Relaxed structures: amorphous Al40.5Y36Si23.5 oxide

A learned potential made each cell by melting and quenching, and set its density. DFT then relaxed only the atoms.

A cell of the glass (Al13O50Si7Y11), relaxed in r2SCAN:
81
Lattice="10.1534 0 0 0 10.1534 0 0 0 10.1534" pbc="T T T"
O 9.269 7.034 0.247
Si 5.176 6.145 0.327
O 3.949 2.274 0.391
O 3.534 9.335 0.394
O 0.63 1.412 0.47
Al 10.034 3.023 0.582
O 1.081 4.331 0.772
O 8.069 9.995 1.099
O 8.385 4.733 1.237
O 5.45 4.759 1.167
O 0.61 8.928 1.217
Al 6.494 0.523 1.325
Al 9.707 0.296 1.381
Y 2.434 0.929 1.585
O 4.534 7.1 1.63
Si 4.162 8.709 1.736
O 6.381 2.273 1.76
Al 4.737 3.058 1.772
Al 8.74 6.369 1.828
O 9.106 2.388 2.092
Al 7.651 3.431 2.177
O 5.469 9.529 2.25
O 0.009 6.543 2.834
O 7.384 6.862 2.808
O 3.045 9.089 2.895
O 0.277 0.337 3.036
O 3.863 4.065 3.003
O 4.065 1.6 3.072
O 1.594 2.474 3.186
Y 1.378 4.827 3.21
Y 5.367 5.702 3.397
Y 0.816 8.405 3.521
Al 10.042 2.001 3.703
O 7.05 4.173 3.668
Al 3.116 2.726 4.112
O 2.506 6.719 4.181
O 9.782 3.727 4.277
Al 7.632 7.331 4.47
Y 4.498 10.057 4.54
O 6.53 0.244 4.825
O 8.611 8.759 4.785
Al 8.283 4.286 4.931
O 5.962 7.125 5.029
O 9.043 1.274 5.063
O 2.424 4.082 5.064
O 8.528 6 5.337
Si 8.008 0.036 5.399
O 3.399 1.686 5.638
Si 2.382 7.236 5.714
O 0.762 7.453 5.919
O 3.108 8.669 5.974
O 5.14 4.407 6.105
O 7.669 3.392 6.362
Al 3.388 4.503 6.385
Al 9.512 6.666 6.716
O 3.059 6.199 6.824
O 7.989 0.065 7.046
O 1.114 1.548 7.042
Si 2.659 1.869 7.123
Si 6.217 3.613 7.115
Y 5.841 6.651 7.213
Y 9.243 1.833 7.448
O 8.037 7.167 7.616
O 2.875 3.441 7.695
O 5.64 2.327 7.823
O 0.028 5.491 7.851
O 5.355 8.527 7.961
O 3.416 0.849 8.185
O 6.489 4.76 8.211
Y 3.322 8.72 8.411
Y 7.418 8.987 8.953
O 9.659 9.259 9.024
Al 4.794 1.542 9.14
Y 1.881 5.266 9.086
O 9.111 3.138 9.234
Y 8.347 5.299 9.177
O 1.544 7.492 9.289
O 4.011 6.103 9.359
O 5.986 0.452 9.797
O 6.52 6.834 9.92
Si 0.227 8.182 9.956

A cell of the glass (Al13O50Si7Y11), relaxed in r2SCAN:
81
Lattice="10.1534 0 0 0 10.1534 0 0 0 10.1534" pbc="T T T"
O 9.723 9.961 0.039
O 0.686 7.014 0.13
Si 9.966 1.423 0.217
O 4.959 4.904 0.302
O 4.976 9.813 0.445
Si 4.86 1.27 0.472
O 3.586 7.237 0.539
O 2.046 9.382 0.51
O 9.783 4.545 0.577
Y 7.846 3.472 0.866
O 6.259 1.856 1.006
Al 0.383 8.591 0.987
Al 3.632 8.915 1.089
O 8.687 7.96 1.22
Al 4.652 6.165 1.51
O 3.762 1.781 1.634
O 9.599 1.94 1.703
Y 0.394 5.771 2.127
O 5.963 7.193 2.063
O 2.133 4.204 2.154
Al 7.655 7.384 2.509
Y 1.562 1.974 2.606
O 0.951 7.957 2.606
O 8.216 5.682 2.753
O 3.699 8.921 2.782
O 6.652 3.632 2.924
O 3.985 5.64 3.056
Y 5.239 1.979 3.339
Si 2.926 4.609 3.745
Al 2.151 8.761 3.653
Si 7.539 4.639 3.827
O 1.674 0.268 3.883
O 7.528 8.208 4.022
O 3.12 2.943 4.105
Y 5.242 8.213 4.181
O 8.822 3.753 4.278
O 1.383 5.108 4.267
O 5.617 0.249 4.517
O 0.453 2.095 4.977
O 3.011 8.071 5.029
O 6.655 5.191 5.058
O 9.471 6.44 5.134
O 3.683 4.864 5.433
Si 9.426 3.001 5.572
Si 0.501 5.52 5.59
Al 1.176 0.549 5.657
O 5.137 2.675 5.795
O 0.662 8.936 5.825
Al 3.283 2.683 5.987
Al 5.371 4.443 5.955
Y 8.595 8.199 5.97
O 2.846 1.001 6.307
O 6.061 8.228 6.345
O 8.307 2.245 6.443
O 10.058 4.251 6.481
Al 2.069 7.922 6.503
Y 5.754 0.597 6.618
O 1.51 6.192 6.652
Al 3.143 5.29 7.273
O 3.786 7.023 7.251
O 0.44 0.873 7.388
O 2.745 3.519 7.441
O 5.102 4.861 7.622
Si 5.048 7.964 7.603
O 7.724 10.097 7.697
Al 8.934 1.231 7.752
O 4.529 9.47 7.926
O 8.75 7.376 8.086
O 1.945 8.402 8.214
Y 2.357 0.382 8.551
Y 9.655 5.537 8.838
O 5.917 7.269 8.836
O 2.382 5.503 8.963
Al 5.927 5.455 9.042
O 4.216 1.834 9.239
O 8.897 2.094 9.316
O 7.54 4.879 9.313
Y 7.743 8.633 9.443
Al 2.256 7.198 9.486
Y 2.977 3.615 9.901
O 1.371 1.899 10.122

A cell of the glass (Al12O50Si7Y12), relaxed in r2SCAN:
81
Lattice="10.1898 0 0 0 10.1898 0 0 0 10.1898" pbc="T T T"
O 0.778 5.51 0.121
O 3.511 4.918 0.249
Al 0.184 2.134 0.319
O 6.033 3.54 0.354
Al 1.275 9.35 0.398
O 4.491 7.321 0.489
Al 8.474 10.103 0.616
O 0.037 0.418 0.784
O 8.287 8.347 0.873
Y 3.986 2.982 1.41
O 9.79 3.404 1.403
Si 0.236 4.912 1.519
O 7.937 1.188 1.814
O 1.744 8.397 1.813
Y 7.597 3.634 1.857
O 9.206 5.895 2.002
Y 2.972 6.323 2.014
O 5.753 9.88 2.182
O 2.285 1.855 2.375
Al 8.625 7.525 2.378
Si 6.611 0.97 2.736
O 5.78 2.327 2.692
O 1.357 4.906 2.678
O 4.313 4.775 2.911
O 7.242 7.02 3.331
O 9.461 8.739 3.317
Al 1.025 8.689 3.379
Si 1.572 1.668 3.787
O 3.841 7.412 3.774
Y 5.694 8.418 3.799
O 7.568 4.053 4.031
O 0.057 2.266 4.107
O 1.343 0.058 4.154
O 7.139 0.688 4.265
O 1.384 7.267 4.352
Al 7.496 5.722 4.52
Al 4.528 4.772 4.632
Y 9.312 0.202 4.947
O 2.367 2.537 4.932
Y 0.708 4.376 4.931
Si 2.83 7.064 5.039
O 9.079 5.928 5.242
O 2.956 5.432 5.306
O 5.863 5.869 5.296
O 4.887 3.288 5.502
Y 6.927 2.63 5.643
O 5.968 8.867 5.824
O 4.059 0.59 6.214
Al 3.579 2.287 6.18
O 3.189 7.969 6.276
O 9.877 8.774 6.267
Al 9.357 7.097 6.538
O 8.799 1.583 6.67
Si 5.339 10.017 6.817
O 0.559 3.687 6.981
O 6.417 0.976 7.122
Y 5.638 7.081 7.189
Al 0.081 2.108 7.56
O 0.473 6.497 7.586
O 7.883 7.043 7.563
Y 1.549 8.801 7.607
O 1.358 0.906 7.667
O 3.214 2.874 7.767
O 7.026 3.277 8.028
O 5.08 9.073 8.118
Al 7.701 1.525 8.305
O 3.535 6.372 8.307
Y 1.904 4.709 8.459
Al 2.712 1.523 8.917
O 5.779 5.571 8.958
O 9.295 2.092 9.084
Si 6.757 4.26 9.295
Y 9.179 6.787 9.417
O 0.378 8.446 9.425
O 7.312 0.305 9.548
O 2.618 9.859 9.564
Si 4.345 6.065 9.657
O 1.673 2.685 9.828
O 4.215 1.511 9.976
O 8.08 4.877 9.966
Y 4.942 9.735 10.165

A cell of the glass (Al12O49Si8Y10), relaxed in r2SCAN:
79
Lattice="10.0798 0 0 0 10.0798 0 0 0 10.0798" pbc="T T T"
Si 3.648 8.035 0.135
Si 4.918 5.356 0.319
O 7.67 8.61 0.556
O 1.021 5.741 0.709
Y 9.939 7.889 0.726
O 3.962 6.584 0.931
O 0.72 2.26 1.044
Si 2.323 2.319 1.134
Al 7.013 7.146 1.212
O 8.379 3.331 1.327
O 8.485 6.24 1.364
O 4.08 8.964 1.443
Al 4.769 0.508 1.49
O 5.239 4.305 1.515
Al 9.349 1.393 1.574
O 0.174 9.939 1.693
O 2.629 3.739 1.909
O 3.388 1.477 2.062
Al 8.679 4.777 2.211
Al 1.523 5.079 2.22
O 6.153 7.033 2.759
O 5.752 1.076 2.864
O 0.089 7.821 3.019
O 8.44 1.428 3.124
O 0.081 4.574 3.131
Y 4.498 3.325 3.153
Al 0.821 9.413 3.27
O 2.383 6.001 3.429
Y 3.981 7.366 3.383
O 7.59 4.525 3.57
Si 7.068 0.883 3.809
Al 6.694 5.925 4.049
O 0.956 0.893 4.078
O 2.221 8.635 4.261
O 5.06 5.278 4.483
O 7.173 9.543 4.502
Y 9.066 3.314 4.805
Y 0.64 6.775 4.784
O 6.816 2.083 4.93
O 2.279 2.855 5.269
O 7.653 6.698 5.252
Si 1.435 1.414 5.511
Al 7.769 8.386 5.668
O 0.417 4.757 5.817
O 4.315 8.141 5.899
O 9.495 8.474 5.919
Al 2.703 8.815 5.993
Al 4.672 5.062 6.214
O 0.119 1.911 6.337
Si 1.82 4.081 6.299
O 2.944 5.252 6.314
O 2.342 0.415 6.408
Si 6.537 2.644 6.447
O 7.663 3.812 6.509
O 5.048 3.343 6.553
O 1.664 7.721 6.922
O 5.665 6.046 7.231
O 6.903 8.514 7.248
Al 5.291 7.766 7.333
O 6.477 1.484 7.538
Al 0.081 8.322 7.542
O 1.708 3.651 7.845
Y 7.753 5.475 8.074
O 9.657 6.829 8.448
O 9.77 9.698 8.549
Y 0.542 1.834 8.626
Y 4.741 2.565 8.825
Y 1.703 5.812 8.803
O 9.229 3.739 8.877
O 4.57 8.249 8.891
Y 7.279 9.931 8.979
O 6.712 3.624 9.25
O 4.016 4.705 9.23
O 2.728 1.991 9.679
Si 8.108 3.09 9.843
O 2.091 7.993 9.841
O 8.519 1.472 9.95
O 6.271 6.184 9.97
O 5.518 0.923 10.075

A cell of the glass (Al13O50Si7Y11), relaxed in r2SCAN:
81
Lattice="10.1534 0 0 0 10.1534 0 0 0 10.1534" pbc="T T T"
Al 10.12 0.287 0.22
O 5.402 0.444 0.194
Al 5.78 2.228 0.247
Al 8.924 2.594 0.157
O 7.291 3.271 0.467
Al 7.092 5.065 0.483
Y 1.567 7.648 0.503
Y 8.021 8.359 0.769
O 8.672 0.906 1.09
O 10.056 3.369 1.264
Y 3.29 0.586 1.366
O 4.637 2.89 1.377
O 2.309 4.579 1.458
O 5.712 5.655 1.521
O 1.058 0.13 1.568
Al 3.779 5.641 1.769
O 9.759 7.386 1.817
Si 1.026 3.993 2.241
O 7.894 5.522 2.28
O 2.987 7.136 2.378
Si 9.27 6.246 2.818
O 5.319 1.066 2.997
Y 9.904 1.214 3.03
Al 4.957 2.886 3.125
O 0.314 5.187 3.145
Si 6.198 5.211 3.091
O 7.253 8.778 3.147
O 1.351 2.795 3.247
O 4.466 4.863 3.331
O 6.568 3.664 3.525
O 3.19 9.763 3.456
Al 6.635 0.187 3.773
Al 3.022 8.068 3.898
O 7.954 1.268 4.085
O 6.351 6.243 4.322
O 8.957 6.837 4.304
O 3.941 2.461 4.527
Al 7.389 7.642 4.543
Al 4.114 0.666 4.568
O 0.545 0.76 4.912
O 1.539 8.018 4.908
O 4.259 7.727 5.147
O 5.585 10.077 5.225
Y 1.901 2.732 5.41
Y 7.749 2.917 5.498
O 2.304 4.956 5.501
Y 0.454 5.968 5.636
Al 1.466 9.645 5.633
Y 4.359 5.539 5.691
O 9.762 3.706 5.947
O 2.955 0.471 5.969
O 7.167 8.316 6.147
Al 5.337 8.624 6.343
O 6.178 4.168 6.579
O 8.533 1.571 7.015
O 0.876 9.525 7.289
O 9.494 6.361 7.448
O 4.815 6.997 7.53
Y 8.847 9.601 7.471
O 1.483 2.64 7.572
Al 9.848 2.656 7.597
O 3.896 4.352 7.762
O 4.901 9.618 7.844
Si 5.451 3.988 8.002
Y 2.646 0.476 8.217
O 5.62 2.576 8.702
O 9.252 3.948 8.794
Si 9.499 5.616 8.867
O 7.337 9.487 9.05
O 5.924 5.227 9.123
Si 4.901 6.614 9.093
O 9.906 1.552 9.177
Si 5.731 9.465 9.214
Y 2.326 3.92 9.289
O 0.827 5.792 9.527
O 9.811 8.846 9.746
O 2.714 1.899 9.866
O 8.289 6.156 9.88
O 5.623 7.907 9.872
O 2.825 9.226 9.922
O 3.638 6.141 10.028

A cell of the glass (Al12O50Si7Y12), relaxed in r2SCAN:
81
Lattice="10.1898 0 0 0 10.1898 0 0 0 10.1898" pbc="T T T"
Al 7.321 1.882 0.078
O 7.913 3.574 0.216
Si 10.17 7.023 0.234
O 8.861 0.993 0.312
Y 2.897 1.465 0.39
Al 7.282 7.993 0.471
O 3.796 3.577 0.614
Y 5.564 5.223 0.649
Y 3.149 8.359 0.644
O 9.26 8.174 0.932
O 3.703 6.268 0.975
O 1.292 6.879 1.196
O 4.409 10.039 1.181
O 6.256 1.68 1.445
Y 9.914 3.316 1.562
O 7.294 6.552 1.598
O 6.97 9.361 1.607
Si 5.77 0.247 2.004
O 1.797 4.305 2.132
O 1.078 0.946 2.247
Y 9.238 10.079 2.351
Al 3.455 3.657 2.52
Al 1.236 5.883 2.733
O 3.528 1.885 2.761
O 5.026 4.511 2.821
O 9.726 5.443 2.8
O 8.761 2.098 2.909
Al 8.413 6.615 3.032
O 2.794 9.029 3.131
Al 2.415 0.602 3.369
O 5.679 0.263 3.662
O 9.139 8.132 3.723
Al 5.616 5.675 4.01
O 2.163 6.616 4.019
O 4.772 7.256 3.953
Si 3.215 7.839 4.184
O 7.341 5.972 4.274
Si 8.909 1.986 4.532
O 9.171 0.37 4.704
O 3.042 3.6 4.663
Y 5.193 2.324 4.83
O 0.014 2.865 4.97
O 2.271 0.95 5.12
O 7.548 2.606 5.207
Al 1.711 2.616 5.353
Y 5.788 8.923 5.42
Al 9.305 8.868 5.361
O 5.501 4.755 5.493
O 3.441 8.501 5.65
Y 7.733 4.679 6.123
O 7.805 8.641 6.235
O 5.253 0.544 6.482
O 0.52 8.605 6.514
Y 3.549 4.713 6.633
O 9.114 6.43 6.766
O 4.826 2.91 7.023
O 1.824 3.144 7.061
O 5.826 7.422 7.234
Y 2.512 9.814 7.215
Al 0.533 6.943 7.296
O 1.845 5.83 7.536
Al 7.67 7.35 7.566
O 0.465 1.121 7.789
Si 5.127 1.527 7.818
O 9.43 3.577 7.932
Si 0.628 2.703 8.113
O 7.369 5.496 8.273
Si 4.864 7.179 8.533
O 3.751 1.054 8.553
O 4.389 5.59 8.633
O 3.597 8.187 8.567
O 6.422 1.602 8.777
O 0.447 7.587 8.986
O 7.971 8.313 9.009
Al 8.583 4.586 9.125
Y 9.806 9.77 9.096
O 1.154 2.989 9.676
Y 2.422 5.084 9.905
O 5.692 7.425 9.932
O 1.724 9.84 9.869
O 9.77 5.461 10.135
